Relaxed structures from a DFT study of HCOOH adsorbed on bare NiAl(110)

They can include metastable forms and reference structures, such as a clean host or a free molecule. Learned potentials proposed many of the starting structures, and made any amorphous part.

A slab (Al32CH2Ni32O2), relaxed in r2SCAN+rVV10 with the first 32 atoms held:
69
Lattice="11.4299 0 0 -5.7149 8.0822 0 0 0 23" pbc="T T F"
Al 1.429 0 5
Al 4.286 0 5
Al 7.144 0 5
Al 10.001 0 5
Ni 0 2.021 5
Ni 2.857 2.021 5
Ni 5.715 2.021 5
Ni 8.572 2.021 5
Al -1.429 4.041 5
Al 1.429 4.041 5
Al 4.286 4.041 5
Al 7.144 4.041 5
Ni -2.857 6.062 5
Ni 0 6.062 5
Ni 2.857 6.062 5
Ni 5.715 6.062 5
Ni 0 0 7.021
Ni 2.857 0 7.021
Ni 5.715 0 7.021
Ni 8.572 0 7.021
Al -1.429 2.021 7.021
Al 1.429 2.021 7.021
Al 4.286 2.021 7.021
Al 7.144 2.021 7.021
Ni -2.857 4.041 7.021
Ni 0 4.041 7.021
Ni 2.857 4.041 7.021
Ni 5.715 4.041 7.021
Al -4.286 6.062 7.021
Al -1.429 6.062 7.021
Al 1.429 6.062 7.021
Al 4.286 6.062 7.021
Al 1.432 0.006 9.04
Al 7.144 0.002 9.043
Ni -0.004 2.019 9.008
Ni 2.861 2.024 9.009
Ni 5.714 2.022 9.009
Ni 8.575 2.019 9.012
Al -1.426 4.045 9.031
Al 1.428 4.041 9.04
Al 4.285 4.046 9.034
Al 7.144 4.039 9.041
Ni 0 6.063 9.01
Ni 2.857 6.062 9.012
Ni 5.735 6.068 9.041
Al -1.425 8.08 9.034
Al 4.279 8.081 9.027
Ni -2.877 6.063 9.05
Ni 2.866 0.002 10.929
Ni 5.716 0.007 10.946
Ni 8.574 0.007 10.946
Ni 11.417 0.004 10.928
Ni -2.848 4.045 10.926
Ni -0.001 4.042 10.94
Ni 2.855 4.039 10.944
Ni 5.712 4.046 10.929
Al -1.423 2.023 11.137
Al 1.423 2.013 11.134
Al 4.287 2.024 11.136
Al 7.145 2.031 11.139
Al -1.413 6.064 11.125
Al 1.429 6.065 11.133
Al 4.276 6.064 11.112
Al 7.139 6.066 11.354
H 5.721 7.891 13.084
O -4.199 6.047 13.305
O 5.915 7.716 14.068
C -4.687 6.736 14.205
H -4.423 6.535 15.247

A slab (Al32CH2Ni32O2), relaxed in r2SCAN+rVV10 with the first 32 atoms held:
69
Lattice="11.4299 0 0 -5.7149 8.0822 0 0 0 23" pbc="T T F"
Al 1.429 0 5
Al 4.286 0 5
Al 7.144 0 5
Al 10.001 0 5
Ni 0 2.021 5
Ni 2.857 2.021 5
Ni 5.715 2.021 5
Ni 8.572 2.021 5
Al -1.429 4.041 5
Al 1.429 4.041 5
Al 4.286 4.041 5
Al 7.144 4.041 5
Ni -2.857 6.062 5
Ni 0 6.062 5
Ni 2.857 6.062 5
Ni 5.715 6.062 5
Ni 0 0 7.021
Ni 2.857 0 7.021
Ni 5.715 0 7.021
Ni 8.572 0 7.021
Al -1.429 2.021 7.021
Al 1.429 2.021 7.021
Al 4.286 2.021 7.021
Al 7.144 2.021 7.021
Ni -2.857 4.041 7.021
Ni 0 4.041 7.021
Ni 2.857 4.041 7.021
Ni 5.715 4.041 7.021
Al -4.286 6.062 7.021
Al -1.429 6.062 7.021
Al 1.429 6.062 7.021
Al 4.286 6.062 7.021
Al 1.427 0.004 9.034
Al 7.146 0.003 9.031
Al 10 -0.001 9.04
Ni -0.001 2.021 9.011
Ni 2.878 2.026 9.041
Ni 8.573 2.021 9.01
Al -1.428 4.043 9.043
Al 1.421 4.039 9.027
Al 4.29 4.046 9.039
Al 7.147 4.039 9.034
Ni -2.859 6.062 9.009
Ni 0.003 6.06 9.012
Ni 2.854 6.06 9.008
Ni 5.718 6.065 9.009
Al -1.429 8.08 9.041
Ni 5.695 2.022 9.05
Ni 2.854 0.004 10.929
Ni 5.724 0.003 10.926
Ni 8.572 0.001 10.94
Ni -2.857 4.048 10.947
Ni 0.002 4.047 10.946
Ni 2.845 4.044 10.929
Ni 5.723 4.043 10.929
Ni 5.712 8.079 10.944
Al -1.429 2.023 11.133
Al 1.418 2.022 11.111
Al 7.159 2.022 11.126
Al -4.286 6.064 11.136
Al -1.427 6.072 11.139
Al 1.434 6.064 11.137
Al 4.28 6.054 11.134
Al 4.281 2.023 11.355
H 2.855 3.842 13.085
O 4.368 2 13.305
O 3.041 3.66 14.069
C 3.87 2.68 14.207
H 4.124 2.473 15.249

A slab (Al32CH2Ni32O2), relaxed in rev-vdW-DF2 with the first 32 atoms held:
69
Lattice="11.5225 0 0 -5.7612 8.1476 0 0 0 23.1863" pbc="T T F"
Al 1.441 0 5.04
Al 4.321 0 5.04
Al 7.202 0 5.04
Al 10.082 0 5.04
Ni 0 2.037 5.04
Ni 2.88 2.037 5.04
Ni 5.761 2.037 5.04
Ni 8.641 2.037 5.04
Al -1.441 4.074 5.04
Al 1.441 4.074 5.04
Al 4.321 4.074 5.04
Al 7.202 4.074 5.04
Ni -2.88 6.111 5.04
Ni 0 6.111 5.04
Ni 2.88 6.111 5.04
Ni 5.761 6.111 5.04
Ni 0 0 7.078
Ni 2.88 0 7.078
Ni 5.761 0 7.078
Ni 8.641 0 7.078
Al -1.441 2.037 7.078
Al 1.441 2.037 7.078
Al 4.321 2.037 7.078
Al 7.202 2.037 7.078
Ni -2.88 4.074 7.078
Ni 0 4.074 7.078
Ni 2.88 4.074 7.078
Ni 5.761 4.074 7.078
Al -4.321 6.111 7.078
Al -1.441 6.111 7.078
Al 1.441 6.111 7.078
Al 4.321 6.111 7.078
Al 1.463 0.005 9.082
Al 4.301 0.009 9.082
Ni 0.01 2.042 9.063
Ni 2.88 2.046 9.065
Ni 5.754 2.041 9.075
Ni 8.636 2.011 9.107
Al -1.446 4.071 9.097
Al 1.431 4.084 9.098
Al 4.329 4.079 9.103
Al 7.211 4.075 9.091
Ni -2.877 6.105 9.073
Ni -0.005 6.126 9.106
Ni 5.759 6.128 9.127
Al 1.437 8.146 9.123
Ni 2.888 6.121 9.225
Al 4.316 8.146 9.154
Ni 0.119 0.037 10.987
Ni 2.885 0.024 11.027
Ni 5.666 0.036 10.983
Ni -2.876 4.074 11.024
Ni -0.022 4.08 11.012
Ni 2.866 4.077 10.981
Ni 5.803 4.069 11.006
Ni 8.597 0.107 11.127
Al -1.415 2.058 11.21
Al 1.456 2.075 11.246
Al 4.309 2.08 11.246
Al 7.174 2.063 11.225
Al -4.278 6.109 11.236
Al -1.468 6.117 11.23
Al 1.371 6.116 11.303
Al 4.409 6.056 11.339
C 2.981 7.439 12.924
O 4.046 6.611 13.034
O 1.696 6.532 13.137
H 1.976 5.802 13.732
H 8.665 0.006 13.757

A slab (Al32CH2Ni32O2), relaxed in vdW-DF2 with the first 32 atoms held:
69
Lattice="11.7522 0 0 -5.8761 8.3101 0 0 0 23.6486" pbc="T T F"
Al 1.469 0 5.141
Al 4.407 0 5.141
Al 7.346 0 5.141
Al 10.283 0 5.141
Ni 0 2.078 5.141
Ni 2.938 2.078 5.141
Ni 5.876 2.078 5.141
Ni 8.814 2.078 5.141
Al -1.469 4.155 5.141
Al 1.469 4.155 5.141
Al 4.407 4.155 5.141
Al 7.346 4.155 5.141
Ni -2.938 6.233 5.141
Ni 0 6.233 5.141
Ni 2.938 6.233 5.141
Ni 5.876 6.233 5.141
Ni 0 0 7.219
Ni 2.938 0 7.219
Ni 5.876 0 7.219
Ni 8.814 0 7.219
Al -1.469 2.078 7.219
Al 1.469 2.078 7.219
Al 4.407 2.078 7.219
Al 7.346 2.078 7.219
Ni -2.938 4.155 7.219
Ni 0 4.155 7.219
Ni 2.938 4.155 7.219
Ni 5.876 4.155 7.219
Al -4.407 6.233 7.219
Al -1.469 6.233 7.219
Al 1.469 6.233 7.219
Al 4.407 6.233 7.219
Ni 0.007 2.072 9.221
Ni 2.946 2.092 9.234
Ni 5.862 2.088 9.242
Ni -2.946 6.223 9.229
Al 1.508 0.008 9.251
Al 4.388 0.004 9.266
Al 7.345 0 9.325
Ni 8.801 2.048 9.292
Al -1.484 4.154 9.265
Al 1.469 4.169 9.304
Al 4.416 4.164 9.274
Al 7.347 4.159 9.279
Ni 0.015 6.243 9.333
Ni 5.864 6.26 9.296
Al 4.392 8.307 9.35
Ni 2.94 6.256 9.478
Ni 0.166 0.046 11.182
Ni 5.77 0.046 11.211
Ni -0.068 4.143 11.208
Ni 2.979 4.149 11.219
Ni 5.909 4.141 11.243
Ni -2.939 4.162 11.25
Ni 2.948 0.024 11.258
Ni 8.781 0.188 11.41
Al -1.43 2.118 11.426
Al 1.492 2.128 11.468
Al 4.389 2.11 11.497
Al 7.29 2.12 11.457
Al -4.365 6.229 11.462
Al -1.523 6.244 11.452
Al 4.519 6.127 11.572
Al 1.406 6.241 11.649
C 3.389 7.883 13.143
O 4.2 6.889 13.284
O 1.186 6.258 13.406
H 1.244 5.44 13.921
H 8.932 0.003 14.097
